Relaxed structures from a DFT study of bis(ethylcyclopentadienyl)ruthenium adsorbed on a full inhibitor layer of (dimethylamino)trimethylsilane (bound by SiMe3(NMe2) → SiC4H12N* + CH3*; 0.9 per nm²) on bare amorphous Al2O3

They can include metastable forms and reference structures, such as a clean host or a free molecule. Learned potentials proposed many of the starting structures, and made any amorphous part.

A slab (Al36C19H39NO57RuSi), relaxed in r2SCAN+rVV10 with the first 52 atoms held:
154
Lattice="10.3634 0 0 -0.0736 10.699 0 0 0 30" pbc="T T F"
H 0.559 4.656 6
H 9.607 0.713 6.199
H 5.632 10.403 6.731
O 0.467 5.129 6.829
O 9.748 10.666 6.761
H 9.216 6.821 7.071
O 5.081 10.394 7.52
H 5.85 3.325 7.611
H 1.074 0.032 7.696
O 8.667 6.339 7.703
O 9.895 2.857 7.856
O 7.309 9.059 7.923
O 7.394 1.112 8.008
O 5.21 2.731 8.013
O 2.407 3.369 8.13
Al 9.449 4.684 8.081
Al 1.776 5.05 8.104
O 2.843 6.349 8.106
Al 8.641 10.293 8.097
O 1.708 0.529 8.281
Al 1.059 2.227 8.485
Al 5.694 1.061 8.626
O 7.882 4.029 8.639
O 9.609 8.793 8.656
Al 8.473 2.212 8.85
Al 5.698 9.097 8.78
Al 8.071 7.672 8.858
O 3.776 9.044 9.201
Al 3.864 3.176 9.336
O 0.419 4.942 9.326
O 9.387 0.712 9.424
Al 3.141 7.388 9.432
O 4.031 1.361 9.509
O 6.329 7.542 9.528
Al 2.936 10.63 9.5
O 5.972 10.427 9.972
Al 6.879 4.149 10.114
O 0.801 2.328 10.245
O 5.134 4.168 10.174
Al 10.305 8.272 10.16
O 1.593 7.613 10.329
O 9.011 7.104 10.36
O 7.605 2.534 10.503
O 2.728 4.054 10.619
Al 0.226 0.58 10.739
O 4.096 6.629 10.674
Al 0.954 4.024 10.781
O 1.936 10.629 10.955
O 7.274 5.504 11.122
Al 5.875 6.843 11.183
O 9.971 9.604 11.252
Al 4.009 4.947 11.604
Al 5.854 10.135 11.682
Al 8.959 6.026 11.758
Al 8.114 1.862 12.024
O 10.124 4.603 11.998
Al 1.881 7.193 12.052
O 9.792 1.38 12.157
O 6.231 8.408 12.158
O 7.269 0.355 12.416
O 0.155 7.322 12.49
O 2.473 5.625 12.614
O 5.212 5.946 12.646
O 4.377 10.554 12.609
O 4.538 3.46 12.737
Al 2.468 10.382 12.682
Al 10.094 8.976 12.897
O 2.612 8.511 12.966
O 2.236 1.436 13.337
O 7.551 2.728 13.502
O 8.53 5.901 13.479
O 0.794 10.209 13.538
Al 0.381 1.27 13.697
O 8.537 8.963 13.735
Al 3.422 2.591 13.84
Al 6.873 8.357 13.816
Al 5.888 3.195 13.898
Al 9.853 4.586 13.888
Al 7.899 10.606 14.013
O 10.341 2.918 14.275
Al 4.868 0.024 14.385
Al 2.378 5.346 14.362
Al 5.084 6.049 14.357
O 4.925 1.788 14.575
O 6.373 9.927 14.608
O 9.197 0.839 14.723
O 0.7 5.582 14.782
Al 2.727 8.355 14.778
O 2.946 3.851 14.89
O 6.053 4.65 14.91
O 3.506 6.66 14.922
O 6.43 7.08 14.868
Al 7.638 5.673 14.993
Al 8.682 2.566 15.132
O 3.593 9.788 15.148
O 8.72 4.347 15.381
O 1.222 8.15 15.608
Al 0.188 6.851 15.845
O 8.743 6.855 16.131
H 2.332 0.898 16.274
H 1.146 2.187 16.435
C 7.624 2.064 16.743
H 0.122 10.543 16.721
H 7.349 1.008 16.811
H 6.714 2.648 16.912
H 4.235 2.834 16.859
C 1.671 1.398 16.992
H 5.616 10.248 17.211
H 10.172 4.285 17.256
C 0.678 0.381 17.538
H 8.267 2.251 17.617
H 1.509 4.634 17.618
C 3.761 2.716 17.821
N 0.204 6.305 17.774
Si 8.803 6.757 17.793
H 7.772 4.507 17.922
C 0.477 4.845 17.911
C 2.518 2.041 18.044
H 3.33 9.136 18.037
H 10.263 0.858 18.141
H 9.196 9.172 18.105
C 5.274 10.211 18.234
H 1.129 10.356 18.168
H 6.644 5.802 18.359
H 2.158 6.81 18.374
C 7.678 5.455 18.454
H 0.996 8.137 18.475
H 7.535 8.71 18.471
C 1.13 7.069 18.636
C 8.58 8.405 18.578
C 4.06 9.607 18.68
H 0.34 4.527 18.948
C 4.244 3.207 19.07
Ru 4.093 1.029 19.163
H 5.165 3.749 19.225
C 6.024 0.044 19.376
H 6.966 0.57 19.359
C 2.236 2.128 19.449
H 7.86 5.278 19.517
H 8.806 8.391 19.647
H 0.97 6.828 19.691
H 1.37 1.715 19.945
C 3.301 2.843 20.082
C 3.972 9.764 20.103
H 1.962 9.181 20.468
C 5.152 10.458 20.527
H 3.42 7.111 20.654
C 2.918 9.201 21
H 3.376 3.072 21.134
H 5.462 0.025 21.547
C 3.276 7.797 21.493
H 2.779 9.867 21.857
H 2.494 7.388 22.137
H 4.207 7.816 22.062

A slab (Al36C19H39NO57RuSi), relaxed in r2SCAN+rVV10 with the first 52 atoms held:
154
Lattice="10.3634 0 0 -0.0736 10.699 0 0 0 30" pbc="T T F"
H 0.559 4.656 6
H 9.607 0.713 6.199
H 5.632 10.403 6.731
O 0.467 5.129 6.829
O 9.748 10.666 6.761
H 9.216 6.821 7.071
O 5.081 10.394 7.52
H 5.85 3.325 7.611
H 1.074 0.032 7.696
O 8.667 6.339 7.703
O 9.895 2.857 7.856
O 7.309 9.059 7.923
O 7.394 1.112 8.008
O 5.21 2.731 8.013
O 2.407 3.369 8.13
Al 9.449 4.684 8.081
Al 1.776 5.05 8.104
O 2.843 6.349 8.106
Al 8.641 10.293 8.097
O 1.708 0.529 8.281
Al 1.059 2.227 8.485
Al 5.694 1.061 8.626
O 7.882 4.029 8.639
O 9.609 8.793 8.656
Al 8.473 2.212 8.85
Al 5.698 9.097 8.78
Al 8.071 7.672 8.858
O 3.776 9.044 9.201
Al 3.864 3.176 9.336
O 0.419 4.942 9.326
O 9.387 0.712 9.424
Al 3.141 7.388 9.432
O 4.031 1.361 9.509
O 6.329 7.542 9.528
Al 2.936 10.63 9.5
O 5.972 10.427 9.972
Al 6.879 4.149 10.114
O 0.801 2.328 10.245
O 5.134 4.168 10.174
Al 10.305 8.272 10.16
O 1.593 7.613 10.329
O 9.011 7.104 10.36
O 7.605 2.534 10.503
O 2.728 4.054 10.619
Al 0.226 0.58 10.739
O 4.096 6.629 10.674
Al 0.954 4.024 10.781
O 1.936 10.629 10.955
O 7.274 5.504 11.122
Al 5.875 6.843 11.183
O 9.971 9.604 11.252
Al 4.009 4.947 11.604
Al 5.859 10.135 11.68
Al 8.959 6.023 11.755
Al 8.117 1.864 12.026
O 10.126 4.601 12
Al 1.879 7.19 12.049
O 9.794 1.378 12.164
O 6.233 8.408 12.157
O 7.271 0.357 12.42
O 0.154 7.321 12.492
O 2.47 5.624 12.616
O 5.209 5.946 12.644
O 4.381 10.556 12.6
O 4.543 3.458 12.734
Al 2.47 10.383 12.684
Al 10.095 8.977 12.897
O 2.609 8.509 12.959
O 2.238 1.437 13.347
O 7.556 2.729 13.505
O 8.528 5.894 13.471
O 0.795 10.209 13.539
Al 0.382 1.269 13.711
O 8.538 8.965 13.733
Al 3.426 2.596 13.838
Al 6.873 8.359 13.815
Al 5.891 3.192 13.902
Al 9.851 4.584 13.893
Al 7.904 10.609 14.018
O 10.341 2.919 14.285
Al 4.875 0.022 14.374
Al 2.372 5.348 14.364
Al 5.074 6.047 14.354
O 4.926 1.785 14.574
O 6.378 9.928 14.611
O 9.199 0.837 14.743
O 0.697 5.58 14.796
Al 2.72 8.357 14.77
O 2.96 3.861 14.889
O 6.049 4.652 14.906
O 3.499 6.663 14.926
O 6.417 7.082 14.861
Al 7.63 5.673 14.979
Al 8.686 2.569 15.14
O 3.59 9.788 15.119
O 8.715 4.354 15.385
O 1.215 8.155 15.604
Al 0.174 6.86 15.84
O 8.724 6.892 16.068
H 2.967 1.349 16.2
C 7.583 2.093 16.728
H 7.236 1.056 16.781
H 6.712 2.741 16.872
H 0.998 10.295 16.873
C 2.424 1.35 17.128
H 9.952 4.389 17.322
H 3.265 4.114 17.388
C 1.417 0.41 17.497
H 5.579 10.413 17.526
H 8.224 2.231 17.612
H 1.286 4.639 17.739
Si 8.723 6.918 17.729
H 4.566 3.072 17.844
N 0.102 6.397 17.794
H 3.868 8.36 17.759
H 9.18 9.337 17.84
H 7.631 4.706 17.99
C 0.265 4.926 17.988
C 2.638 2.263 18.209
C 3.585 3.425 18.179
H 6.506 6.059 18.204
H 7.509 8.95 18.267
C 7.519 5.703 18.422
C 8.549 8.629 18.384
C 5.033 10.15 18.42
H 2.055 6.782 18.471
H 1.012 8.204 18.451
C 4.12 9.057 18.545
C 1.04 7.136 18.664
Ru 3.127 0.229 18.846
C 0.998 0.731 18.826
H 0.062 4.652 19.027
H 6.06 2.02 19.188
C 1.747 1.87 19.265
H 0.236 0.224 19.399
H 4.434 4.968 19.445
H 8.791 8.694 19.447
H 7.941 0.442 19.47
C 3.712 4.151 19.51
H 7.601 5.624 19.509
C 5.151 0.155 19.669
H 0.809 6.962 19.72
H 2.756 4.58 19.823
C 3.594 9.077 19.875
C 6.033 1.31 20.019
H 1.653 2.35 20.227
C 7.463 0.879 20.348
H 4.04 3.471 20.299
H 2.893 8.373 20.298
C 4.182 10.181 20.563
H 8.066 1.733 20.665
H 5.6 1.834 20.876
H 7.474 0.136 21.149
H 4.001 10.461 21.59

A slab (Al36C19H39NO57RuSi), relaxed in r2SCAN+rVV10 with the first 52 atoms held:
154
Lattice="10.3634 0 0 -0.0736 10.699 0 0 0 30" pbc="T T F"
H 0.559 4.656 6
H 9.607 0.713 6.199
H 5.632 10.403 6.731
O 0.467 5.129 6.829
O 9.748 10.666 6.761
H 9.216 6.821 7.071
O 5.081 10.394 7.52
H 5.85 3.325 7.611
H 1.074 0.032 7.696
O 8.667 6.339 7.703
O 9.895 2.857 7.856
O 7.309 9.059 7.923
O 7.394 1.112 8.008
O 5.21 2.731 8.013
O 2.407 3.369 8.13
Al 9.449 4.684 8.081
Al 1.776 5.05 8.104
O 2.843 6.349 8.106
Al 8.641 10.293 8.097
O 1.708 0.529 8.281
Al 1.059 2.227 8.485
Al 5.694 1.061 8.626
O 7.882 4.029 8.639
O 9.609 8.793 8.656
Al 8.473 2.212 8.85
Al 5.698 9.097 8.78
Al 8.071 7.672 8.858
O 3.776 9.044 9.201
Al 3.864 3.176 9.336
O 0.419 4.942 9.326
O 9.387 0.712 9.424
Al 3.141 7.388 9.432
O 4.031 1.361 9.509
O 6.329 7.542 9.528
Al 2.936 10.63 9.5
O 5.972 10.427 9.972
Al 6.879 4.149 10.114
O 0.801 2.328 10.245
O 5.134 4.168 10.174
Al 10.305 8.272 10.16
O 1.593 7.613 10.329
O 9.011 7.104 10.36
O 7.605 2.534 10.503
O 2.728 4.054 10.619
Al 0.226 0.58 10.739
O 4.096 6.629 10.674
Al 0.954 4.024 10.781
O 1.936 10.629 10.955
O 7.274 5.504 11.122
Al 5.875 6.843 11.183
O 9.971 9.604 11.252
Al 4.009 4.947 11.604
Al 5.859 10.136 11.68
Al 8.96 6.023 11.757
Al 8.115 1.864 12.025
O 10.128 4.602 12.002
Al 1.882 7.192 12.049
O 9.793 1.381 12.16
O 6.233 8.409 12.157
O 7.272 0.357 12.421
O 0.156 7.322 12.493
O 2.472 5.626 12.619
O 5.211 5.946 12.644
O 4.383 10.563 12.6
O 4.537 3.46 12.74
Al 2.472 10.389 12.683
Al 10.097 8.978 12.898
O 2.616 8.515 12.951
O 2.236 1.443 13.346
O 7.553 2.732 13.5
O 8.529 5.892 13.474
O 0.796 10.214 13.534
Al 0.381 1.272 13.703
O 8.54 8.964 13.735
Al 6.874 8.357 13.814
Al 3.424 2.596 13.852
Al 5.889 3.195 13.9
Al 9.854 4.586 13.896
Al 7.903 10.606 14.019
O 10.341 2.918 14.287
Al 4.875 0.03 14.372
Al 2.375 5.352 14.37
Al 5.078 6.048 14.354
O 4.928 1.79 14.58
O 6.374 9.925 14.608
O 9.197 0.84 14.738
O 0.698 5.584 14.798
Al 2.729 8.363 14.759
O 2.959 3.864 14.899
O 6.05 4.652 14.909
O 3.505 6.67 14.923
O 6.421 7.081 14.864
Al 7.633 5.671 14.985
Al 8.673 2.568 15.134
O 3.583 9.804 15.117
O 8.716 4.348 15.389
O 1.214 8.173 15.569
Al 0.178 6.881 15.824
O 8.731 6.879 16.069
H 1.549 2.152 16.317
H 2.827 0.978 16.573
H 7.139 1.05 16.688
C 7.561 2.061 16.71
H 0.685 10.448 16.716
H 6.741 2.748 16.938
C 1.995 1.487 17.07
H 4.359 3.218 17.241
H 10.115 4.434 17.296
C 0.973 0.452 17.523
H 4.951 9.872 17.451
H 8.226 2.079 17.588
H 1.431 4.784 17.747
Si 8.748 6.924 17.732
H 4.592 7.43 17.717
H 0.033 0.921 17.828
N 0.143 6.467 17.783
H 9.249 9.325 17.858
C 0.387 5.008 17.973
H 7.528 9.003 18.005
H 3.315 9.572 17.955
C 3.707 3.156 18.1
H 7.847 4.65 18.076
C 2.531 2.342 18.173
H 6.589 5.886 18.182
C 8.517 8.656 18.318
C 4.353 9.515 18.294
H 2.093 6.961 18.386
H 0.952 8.307 18.448
H 1.285 10.59 18.38
C 7.623 5.651 18.452
C 1.069 7.242 18.634
C 4.711 8.06 18.604
H 6.542 0.775 18.938
H 0.189 4.72 19.007
H 5.743 7.98 18.951
C 3.831 3.887 19.321
H 4.077 7.658 19.398
H 8.58 8.765 19.403
C 1.937 2.571 19.458
H 7.673 5.635 19.544
C 4.575 10.408 19.471
H 4.614 4.59 19.564
C 5.764 0.586 19.664
H 0.896 7.025 19.693
Ru 3.921 1.749 19.764
H 1.032 2.111 19.823
C 2.736 3.524 20.165
C 3.781 10.469 20.662
H 2.871 9.913 20.84
C 5.656 1.183 20.957
H 2.542 3.907 21.156
H 6.349 1.885 21.393
C 4.473 0.675 21.577
H 4.115 0.926 22.563

A slab (Al36C5H21NO57Si), relaxed in r2SCAN+rVV10 with the first 52 atoms held:
121
Lattice="10.3634 0 0 -0.0736 10.699 0 0 0 27.5" pbc="T T F"
H 0.559 4.656 6
H 9.607 0.713 6.199
H 5.632 10.403 6.731
O 0.467 5.129 6.829
O 9.748 10.666 6.761
H 9.216 6.821 7.071
O 5.081 10.394 7.52
H 5.85 3.325 7.611
H 1.074 0.032 7.696
O 8.667 6.339 7.703
O 9.895 2.857 7.856
O 7.309 9.059 7.923
O 7.394 1.112 8.008
O 5.21 2.731 8.013
O 2.407 3.369 8.13
Al 9.449 4.684 8.081
Al 1.776 5.05 8.104
O 2.843 6.349 8.106
Al 8.641 10.293 8.097
O 1.708 0.529 8.281
Al 1.059 2.227 8.485
Al 5.694 1.061 8.626
O 7.882 4.029 8.639
O 9.609 8.793 8.656
Al 8.473 2.212 8.85
Al 5.698 9.097 8.78
Al 8.071 7.672 8.858
O 3.776 9.044 9.201
Al 3.864 3.176 9.336
O 0.419 4.942 9.326
O 9.387 0.712 9.424
Al 3.141 7.388 9.432
O 4.031 1.361 9.509
O 6.329 7.542 9.528
Al 2.936 10.63 9.5
O 5.972 10.427 9.972
Al 6.879 4.149 10.114
O 0.801 2.328 10.245
O 5.134 4.168 10.174
Al 10.305 8.272 10.16
O 1.593 7.613 10.329
O 9.011 7.104 10.36
O 7.605 2.534 10.503
O 2.728 4.054 10.619
Al 0.226 0.58 10.739
O 4.096 6.629 10.674
Al 0.954 4.024 10.781
O 1.936 10.629 10.955
O 7.274 5.504 11.122
Al 5.875 6.843 11.183
O 9.971 9.604 11.252
Al 4.009 4.947 11.604
Al 5.855 10.137 11.682
Al 8.963 6.025 11.758
Al 8.115 1.863 12.024
O 10.125 4.597 12
Al 1.884 7.193 12.05
O 9.793 1.381 12.161
O 6.233 8.409 12.155
O 7.272 0.357 12.418
O 0.156 7.32 12.492
O 2.473 5.624 12.616
O 5.212 5.947 12.644
O 4.379 10.559 12.608
O 4.528 3.464 12.75
Al 2.47 10.391 12.683
Al 10.098 8.977 12.896
O 2.618 8.515 12.955
O 2.235 1.441 13.353
O 7.552 2.732 13.501
O 8.534 5.892 13.478
O 0.795 10.213 13.53
Al 0.379 1.268 13.706
O 8.541 8.959 13.734
Al 6.872 8.358 13.811
Al 3.422 2.592 13.869
Al 5.885 3.191 13.902
Al 9.851 4.575 13.89
Al 7.903 10.603 14.015
O 10.334 2.912 14.291
Al 4.873 0.023 14.388
Al 2.379 5.344 14.363
Al 5.08 6.049 14.353
O 4.93 1.785 14.578
O 6.377 9.923 14.604
O 9.195 0.834 14.742
O 0.698 5.576 14.779
Al 2.731 8.362 14.764
O 2.946 3.857 14.914
O 6.052 4.652 14.905
O 3.503 6.663 14.923
O 6.428 7.079 14.862
Al 7.632 5.666 14.983
Al 8.667 2.564 15.136
O 3.598 9.787 15.145
O 8.717 4.348 15.394
O 1.206 8.171 15.559
Al 0.176 6.875 15.791
O 8.737 6.871 16.096
H 7.125 1.06 16.708
C 7.542 2.073 16.71
H 6.713 2.763 16.897
H 10.158 4.384 17.271
H 8.189 2.117 17.6
H 1.496 4.727 17.598
N 0.212 6.408 17.747
Si 8.812 6.857 17.753
C 0.474 4.951 17.909
H 9.235 9.278 17.918
H 7.799 4.62 17.97
H 2.178 6.94 18.273
H 7.558 8.873 18.254
H 1.016 8.259 18.376
C 8.591 8.559 18.429
C 7.723 5.571 18.5
H 6.681 5.9 18.465
C 1.158 7.197 18.561
H 0.342 4.653 18.953
H 8.783 8.618 19.502
H 7.975 5.401 19.55
H 1.028 6.982 19.627

A slab (Al36C19H39NO57RuSi), relaxed in r2SCAN+rVV10 with the first 52 atoms held:
154
Lattice="10.3634 0 0 -0.0736 10.699 0 0 0 30" pbc="T T F"
H 0.559 4.656 6
H 9.607 0.713 6.199
H 5.632 10.403 6.731
O 0.467 5.129 6.829
O 9.748 10.666 6.761
H 9.216 6.821 7.071
O 5.081 10.394 7.52
H 5.85 3.325 7.611
H 1.074 0.032 7.696
O 8.667 6.339 7.703
O 9.895 2.857 7.856
O 7.309 9.059 7.923
O 7.394 1.112 8.008
O 5.21 2.731 8.013
O 2.407 3.369 8.13
Al 9.449 4.684 8.081
Al 1.776 5.05 8.104
O 2.843 6.349 8.106
Al 8.641 10.293 8.097
O 1.708 0.529 8.281
Al 1.059 2.227 8.485
Al 5.694 1.061 8.626
O 7.882 4.029 8.639
O 9.609 8.793 8.656
Al 8.473 2.212 8.85
Al 5.698 9.097 8.78
Al 8.071 7.672 8.858
O 3.776 9.044 9.201
Al 3.864 3.176 9.336
O 0.419 4.942 9.326
O 9.387 0.712 9.424
Al 3.141 7.388 9.432
O 4.031 1.361 9.509
O 6.329 7.542 9.528
Al 2.936 10.63 9.5
O 5.972 10.427 9.972
Al 6.879 4.149 10.114
O 0.801 2.328 10.245
O 5.134 4.168 10.174
Al 10.305 8.272 10.16
O 1.593 7.613 10.329
O 9.011 7.104 10.36
O 7.605 2.534 10.503
O 2.728 4.054 10.619
Al 0.226 0.58 10.739
O 4.096 6.629 10.674
Al 0.954 4.024 10.781
O 1.936 10.629 10.955
O 7.274 5.504 11.122
Al 5.875 6.843 11.183
O 9.971 9.604 11.252
Al 4.009 4.947 11.604
Al 5.86 10.136 11.679
Al 8.959 6.024 11.754
Al 8.117 1.863 12.024
O 10.128 4.605 12
Al 1.878 7.188 12.05
O 9.795 1.378 12.164
O 6.234 8.409 12.156
O 7.271 0.357 12.424
O 0.153 7.322 12.492
O 2.466 5.619 12.619
O 5.211 5.946 12.641
O 4.383 10.557 12.597
O 4.529 3.466 12.748
Al 2.472 10.383 12.689
Al 10.095 8.978 12.895
O 2.603 8.507 12.962
O 2.239 1.437 13.358
O 7.552 2.735 13.496
O 8.527 5.902 13.469
O 0.795 10.209 13.54
Al 0.383 1.272 13.711
O 8.54 8.967 13.736
Al 6.876 8.361 13.812
Al 3.421 2.599 13.863
Al 5.888 3.195 13.902
Al 9.856 4.596 13.894
Al 7.905 10.61 14.023
O 10.341 2.926 14.279
Al 5.076 6.051 14.349
Al 4.878 0.028 14.369
Al 2.371 5.347 14.37
O 4.927 1.788 14.577
O 6.377 9.927 14.614
O 9.2 0.844 14.742
O 0.696 5.597 14.806
Al 2.72 8.355 14.773
O 2.951 3.862 14.916
O 6.05 4.656 14.903
O 3.501 6.664 14.911
O 6.419 7.085 14.86
Al 7.629 5.675 14.974
Al 8.68 2.575 15.124
O 3.582 9.8 15.101
O 8.715 4.358 15.379
O 1.235 8.157 15.649
Al 0.181 6.869 15.869
O 8.724 6.887 16.078
H 2.69 0.813 16.228
C 7.556 2.104 16.694
H 7.219 1.065 16.754
H 6.675 2.742 16.821
C 2.304 1.087 17.197
H 9.999 4.374 17.224
H 5.146 8.105 17.256
H 3.416 8.355 17.415
H 3.077 3.146 17.524
H 8.182 2.259 17.586
H 1.307 4.648 17.729
H 4.116 6.751 17.716
Si 8.693 6.868 17.738
H 1.117 9.943 17.716
H 5.691 10.364 17.699
N 0.073 6.367 17.824
C 4.269 7.826 17.846
C 2.516 2.305 17.904
C 0.267 4.893 17.945
H 9.147 9.281 17.935
C 1.521 0.226 18.02
H 7.661 4.628 17.956
H 6.486 5.935 18.172
H 7.461 8.899 18.274
C 7.509 5.615 18.396
C 8.489 8.561 18.432
H 1.98 6.734 18.622
H 0.909 8.133 18.655
C 5.323 10.579 18.692
C 0.953 7.055 18.789
H 5.995 2.013 18.975
H 0.028 4.559 18.958
Ru 3.406 0.69 19.054
C 1.857 2.193 19.17
H 8.84 0.672 19.314
C 1.241 0.9 19.254
C 4.422 8.202 19.311
C 5.509 1.134 19.367
H 7.586 5.529 19.483
H 8.681 8.605 19.507
C 4.62 9.666 19.542
H 5.28 7.664 19.742
H 0.672 6.804 19.817
H 1.831 2.946 19.946
H 3.549 7.871 19.883
C 9.302 0.956 20.261
H 9.299 2.048 20.309
C 0.367 0.419 20.369
H 0.283 10.023 20.368
C 4.866 1.007 20.635
C 4.287 10.374 20.741
H 8.67 0.582 21.069
H 0.802 0.72 21.327
H 4.776 1.782 21.381
H 3.761 9.957 21.587

A slab (Al36C19H39NO57RuSi), relaxed in r2SCAN+rVV10 with the first 52 atoms held:
154
Lattice="10.3634 0 0 -0.0736 10.699 0 0 0 30" pbc="T T F"
H 0.559 4.656 6
H 9.607 0.713 6.199
H 5.632 10.403 6.731
O 0.467 5.129 6.829
O 9.748 10.666 6.761
H 9.216 6.821 7.071
O 5.081 10.394 7.52
H 5.85 3.325 7.611
H 1.074 0.032 7.696
O 8.667 6.339 7.703
O 9.895 2.857 7.856
O 7.309 9.059 7.923
O 7.394 1.112 8.008
O 5.21 2.731 8.013
O 2.407 3.369 8.13
Al 9.449 4.684 8.081
Al 1.776 5.05 8.104
O 2.843 6.349 8.106
Al 8.641 10.293 8.097
O 1.708 0.529 8.281
Al 1.059 2.227 8.485
Al 5.694 1.061 8.626
O 7.882 4.029 8.639
O 9.609 8.793 8.656
Al 8.473 2.212 8.85
Al 5.698 9.097 8.78
Al 8.071 7.672 8.858
O 3.776 9.044 9.201
Al 3.864 3.176 9.336
O 0.419 4.942 9.326
O 9.387 0.712 9.424
Al 3.141 7.388 9.432
O 4.031 1.361 9.509
O 6.329 7.542 9.528
Al 2.936 10.63 9.5
O 5.972 10.427 9.972
Al 6.879 4.149 10.114
O 0.801 2.328 10.245
O 5.134 4.168 10.174
Al 10.305 8.272 10.16
O 1.593 7.613 10.329
O 9.011 7.104 10.36
O 7.605 2.534 10.503
O 2.728 4.054 10.619
Al 0.226 0.58 10.739
O 4.096 6.629 10.674
Al 0.954 4.024 10.781
O 1.936 10.629 10.955
O 7.274 5.504 11.122
Al 5.875 6.843 11.183
O 9.971 9.604 11.252
Al 4.009 4.947 11.604
Al 5.848 10.134 11.677
Al 8.967 6.033 11.779
Al 8.116 1.869 12.016
O 10.13 4.6 12.011
Al 1.88 7.187 12.046
O 6.231 8.409 12.147
O 9.79 1.375 12.162
O 7.271 0.358 12.385
O 0.153 7.313 12.475
O 2.476 5.626 12.621
O 5.217 5.953 12.642
O 4.372 10.548 12.608
Al 2.466 10.388 12.672
O 4.546 3.472 12.757
Al 10.109 8.965 12.902
O 2.607 8.515 12.953
O 2.246 1.435 13.349
O 7.545 2.713 13.497
O 8.543 5.907 13.513
O 0.802 10.212 13.53
Al 0.388 1.267 13.7
O 8.543 8.968 13.722
Al 6.888 8.35 13.791
Al 3.43 2.595 13.856
Al 5.895 3.208 13.927
Al 9.866 4.585 13.919
Al 7.905 10.615 13.966
O -0.016 2.903 14.284
Al 5.118 6.058 14.347
Al 4.859 0.016 14.38
Al 2.377 5.352 14.369
O 4.925 1.78 14.58
O 6.378 9.93 14.572
O 9.195 0.82 14.736
O 0.706 5.579 14.829
Al 2.695 8.357 14.76
O 2.951 3.856 14.904
O 6.075 4.67 14.934
O 3.525 6.669 14.925
O 6.456 7.102 14.879
Al 8.661 2.547 15.105
Al 7.71 5.713 15.086
O 3.608 9.758 15.169
O 8.721 4.302 15.384
O 1.163 8.15 15.544
Al 0.186 6.819 15.97
O 8.798 6.724 16.28
H 7.714 9.454 16.317
H 6.946 1.057 16.436
C 7.47 1.998 16.625
H 6.707 2.728 16.915
H 5.463 6.338 16.945
H 1.582 4.402 17.051
H 2.863 5.613 17.057
H 10.115 9.191 17.424
C 7.9 9.326 17.367
H 8.097 1.808 17.507
H 9.627 3.864 17.479
H 4.963 9.02 17.541
H 5.491 10.663 17.489
C 2.002 5.235 17.608
H 2.498 7.844 17.632
H 7.459 4.672 17.662
N 1.011 6.34 17.767
C 5.894 6.248 17.929
C 9.179 9.146 17.965
C 5.472 9.782 18.138
Ru 8.101 7.268 18.221
C 6.985 5.423 18.278
C 1.756 7.488 18.347
C 6.895 9.394 18.376
C 9.772 4.053 18.545
H 2.355 4.89 18.586
H 1.091 8.314 18.577
Si 9.967 5.887 18.849
H 0.305 3.525 18.878
H 8.922 3.62 19.073
C 5.259 6.722 19.142
H 3.665 10.402 19.13
H 4.358 7.311 19.173
H 2.251 7.173 19.269
C 8.95 8.924 19.354
C 4.685 10.121 19.396
C 7.536 9.071 19.588
C 7.243 5.72 19.656
H 5.213 0.265 19.921
H 9.698 8.799 20.12
H 4.636 9.282 20.093
C 6.06 6.415 20.196
H 7.896 5.14 20.294
C 0.24 6.056 20.62
H 7.057 8.987 20.551
H 1.163 5.479 20.737
H 0.445 7.077 20.941
H 9.873 5.634 21.315
C 5.855 6.709 21.64
H 5.027 7.414 21.757
H 6.75 7.195 22.047
H 4.668 4.95 22.099
H 6.394 4.73 22.373
C 5.572 5.443 22.457
H 5.441 5.683 23.513
